Relaxed structures: amorphous In80Ge20 oxide

A learned potential made each cell by melting and quenching, and DFT then relaxed it at 0 K.

A cell of the glass, with its volume free (Ge7In30O59), relaxed in r2SCAN+rVV10:
96
Lattice="10.7455 0 0 0 10.7455 0 0 0 10.7455" pbc="T T T"
In 10.086 7.762 0.107
O 5.533 2.145 0.245
O 3.919 3.934 0.325
In 3.261 1.824 0.532
O 6.605 4.828 0.48
Ge 2.904 5.392 0.503
O 1.35 2.932 0.585
In 4.724 8.469 0.58
O 1.785 0.238 0.701
In 10.716 1.296 0.71
O 9.341 5.869 0.797
In 7.763 9.89 0.959
O 9.458 2.997 1.317
O 4.286 10.487 1.341
Ge 5.457 3.715 1.376
O 9.317 0.304 1.84
In 7.514 6.622 1.756
O 8.91 8.354 1.899
O 2.038 5.276 2.033
O 6.704 0.454 2.166
In 0.234 4.166 2.201
O 3.142 7.931 2.152
O 5.898 7.87 2.326
In 2.252 9.711 2.25
O 4.242 2.303 2.398
O 6.672 3.228 2.64
O 4.753 4.968 2.637
Ge 5.012 0.671 2.728
In 8.215 1.868 2.734
O 0.725 10.53 3.352
O 1.398 2.86 3.582
In 3.08 4.015 3.597
In 9.602 9.577 3.648
O 3.426 0.101 3.713
O 7.735 5.793 3.724
In 4.324 7.281 3.704
O 10.45 5.482 3.78
O 9.219 3.196 4.041
In 6.035 4.412 4.277
O 5.666 0.659 4.475
O 8.841 0.783 4.538
In 1.598 1.104 4.714
O 2.791 5.907 4.714
O 7.791 8.991 4.686
Ge 9.021 4.923 4.816
In 0.892 6.591 5.037
O 0.071 8.477 5.019
O 5.386 6.28 5.217
O 4.339 3.531 5.306
Ge 4.324 10.521 5.347
O 4.004 8.759 5.362
In 7.2 7.227 5.538
Ge 9.583 2.276 5.602
O 7.459 4.237 5.71
In 7.367 10.708 5.8
O 9.059 6.405 5.996
O 3.138 0.811 6.196
O 0.186 1.338 6.21
O 9.997 4.002 6.174
In 3.763 5.242 6.554
O 5.53 10.315 6.757
O 8.299 1.834 6.856
In 10.43 8.519 7.06
O 0.827 6.529 7.155
O 8.715 9.845 7.331
In 3.908 2.344 7.449
O 2.413 3.766 7.422
In 4.599 8.62 7.54
In 7.042 3.468 7.559
O 6.48 7.589 7.587
In 9.785 5.456 7.805
O 1.487 9.151 7.823
O 3.783 6.775 7.916
O 5.181 4.4 7.965
O 5.83 1.79 8.12
In 9.316 0.77 8.468
O 7.768 5.028 8.729
O 9.545 7.395 8.745
In 2.025 7.277 8.89
In 7.74 8.617 8.876
O 10.147 3.868 9.073
O 2.98 1.561 9.211
In 1.36 3.286 9.16
In 5.793 5.917 9.332
O 0.321 1.131 9.358
O 3.784 9.117 9.444
In 1.978 10.348 9.41
Ge 6.372 1.308 9.729
O 8.023 1.99 9.71
O 1.743 5.407 9.92
O 6.486 10.319 9.949
O 9.138 9.705 10.093
In 8.609 4.139 10.496
O 6.707 7.615 10.467
O 1.263 8.349 10.564
O 4.146 6.52 10.69

A cell of the glass, with its volume free (Ge7In30O59), relaxed in r2SCAN+rVV10:
96
Lattice="10.905 0 0 0 10.905 0 0 0 10.905" pbc="T T T"
O 2.084 1.819 0.403
O 9.078 9.293 0.415
O 1.628 9.751 0.377
In 8.856 2.654 0.598
In 8.557 7.299 0.636
O 2.605 5.874 0.722
In 7.336 10.48 0.77
O 4.612 3.237 1.066
O 5.369 0.533 1.153
In 0.061 5.042 1.18
O 7.064 3.621 1.321
In 1.289 8.224 1.649
In 1.286 0.434 1.73
In 3.21 4.344 2.125
O 6.522 9.083 2.124
O 7.925 1.13 2.158
O 3.366 8.203 2.159
O 9.412 3.93 2.292
In 4.647 9.885 2.42
In 6.024 2.213 2.481
O 8.016 6.655 2.463
O 0.183 6.758 2.474
O 1.281 4.046 2.607
O 10.527 1.245 2.807
O 3.149 0.492 2.861
O 1.033 9.728 3.123
O 4.18 5.816 3.368
Ge 9 0.555 3.472
In 8.076 4.956 3.623
Ge 3.6 7.425 3.737
In 10.738 3.128 3.768
O 3.84 3.159 3.809
In 7.374 8.138 3.809
O 8.91 9.775 3.791
O 5.462 0.911 4.137
Ge 3.753 1.469 4.203
O 6.632 3.485 4.154
O 4.679 8.702 4.363
In 10.888 6.786 4.538
O 9.93 4.874 4.733
O 2.093 7.589 4.655
O 8.569 1.434 4.91
O 6.746 6.168 4.907
In 5.082 4.749 5.021
In 1.869 9.819 5.027
O 9.086 7.537 5.187
O 2.924 0.78 5.563
In 6.687 1.952 5.723
O 0.112 2.576 5.73
O 7.038 8.969 5.755
O 0.137 10.196 6.028
In 9.103 9.473 6.05
O 3.746 5.712 6.271
O 4.846 3.045 6.45
In 5.141 9.465 6.446
O 0.589 6.386 6.519
In 10.8 4.373 6.685
O 3.077 9.203 6.741
In 7.513 6.972 6.799
O 5.679 0.538 7.071
In 10.714 1.006 7.144
In 2.474 7.178 7.093
In 3.587 1.561 7.49
O 7.806 2.674 7.458
O 8.739 0.077 7.56
O 6.366 5.183 7.56
O 8.981 5.345 7.553
O 1.525 1.903 7.834
O 5.717 7.932 7.819
In 4.363 4.612 7.989
O 9.111 8.158 7.983
Ge 7.727 4.275 8.188
O 0.578 4.675 8.587
In 10.593 6.665 8.647
In 7.067 0.964 8.663
O 1.279 8.042 8.668
O 3.173 6.124 8.829
O 0.146 0.019 9.048
O 3.64 0.132 9.081
O 3.445 3.098 9.102
In 1.929 9.897 9.201
In 9.353 9.841 9.329
Ge 6.018 8.237 9.523
In 1.336 2.973 9.591
O 6.625 9.901 9.696
O 5.84 2.315 9.798
O 7.73 4.134 9.931
O 7.226 7.112 10.017
O 5.167 5.236 10.234
O 8.377 0.958 10.334
Ge 3.78 6.382 10.427
O 4.5 8.008 10.471
In 4.032 1.495 10.659
O 10.296 6.514 10.74
Ge 6.053 3.81 10.783
O 10.671 3.339 10.886

A cell of the glass, with its volume free (Ge7In30O59), relaxed in r2SCAN+rVV10:
96
Lattice="10.8441 0 0 0 10.8441 0 0 0 10.8441" pbc="T T T"
O 10.676 3.621 0.082
Ge 1.301 9.438 0.326
O 7.422 5.724 0.397
In 2.981 6.769 0.512
O 3.857 1.419 0.71
O 2.199 4.779 0.695
In 9.729 1.708 0.926
Ge 3.122 3.103 0.933
O 5.103 6.762 0.907
In 6.265 2.321 1.049
O 4.738 3.841 0.998
In 9.292 7.129 0.96
O 0.043 8.621 1.305
O 5.672 9.628 1.319
O 2.682 9.42 1.451
O 0.185 0.373 1.833
O 7.885 0.899 1.776
O 8.344 8.548 2.09
In 4.186 10.829 2.105
In 0.76 4.462 2.222
O 2.113 2.741 2.351
In 5.361 5.395 2.443
O 10.079 5.851 2.415
O 2.833 6.685 2.641
O 10.178 2.898 2.733
O 6.808 3.898 2.727
In 6.461 8.571 2.875
O 5.61 1.388 2.951
In 9.969 9.683 2.959
In 2.358 8.596 3.387
Ge 7.442 0.781 3.469
In 0.861 1.41 3.544
In 8.661 3.951 3.69
O 4.107 9.663 3.815
O 4.176 4.487 3.906
O 5.758 6.951 3.857
O 9.198 0.48 4.086
O 1.135 10.193 4.151
O 6.803 10.156 4.291
O 0.947 4.843 4.353
In 5.546 3.09 4.473
In 10.452 6.569 4.494
O 7.419 2.157 4.629
O 8.501 5.764 4.654
O 9.804 8.512 4.721
In 2.803 5.754 4.77
O 1.559 7.498 4.965
O 1.51 2.057 5.424
O 4.395 1.56 5.533
In 5.075 10.424 5.481
O 9.518 3.364 5.68
In 5.772 6.738 5.907
In 8.953 1.387 6.006
In 0.42 9.306 5.978
O 6.263 4.538 6.069
In 0.587 3.885 6.305
Ge 3.015 2.157 6.529
O 2.725 3.957 6.551
In 8.556 5.234 6.635
O 3.822 6.379 6.626
O 5.073 8.747 6.589
O 10.602 5.854 6.798
O 10.337 0.14 6.877
O 7.47 7.083 7.073
O 7.334 1.541 7.316
O 1.507 8.572 7.583
O 2.504 0.872 7.651
In 6.343 3.316 7.794
O 4.344 2.695 8.025
In 3.516 8.292 7.966
In 3.717 4.938 8.223
O 0.415 2.916 8.281
O 8.244 4.083 8.267
Ge 7.942 8.284 8.276
O 9.646 8.421 8.296
O 7.29 9.895 8.513
In 0.505 0.74 8.552
In 0.372 7.043 8.577
O 1.702 5.29 8.909
In 7.898 1.012 9.215
O 5.664 4.815 9.197
O 4.132 9.824 9.232
In 3.732 1.02 9.428
O 4.147 6.796 9.42
Ge 1.081 3.824 9.682
O 6.843 7.725 9.669
O 9.754 0.684 9.915
O 5.981 1.002 10.105
O 2.477 2.786 10.07
O 9.959 6.232 10.074
O 1.591 10.797 10.123
In 8.781 4.521 10.178
Ge 5.952 6.244 10.239
O 1.67 7.929 10.22
In 5.922 9.644 10.158
O 8.012 2.7 10.761
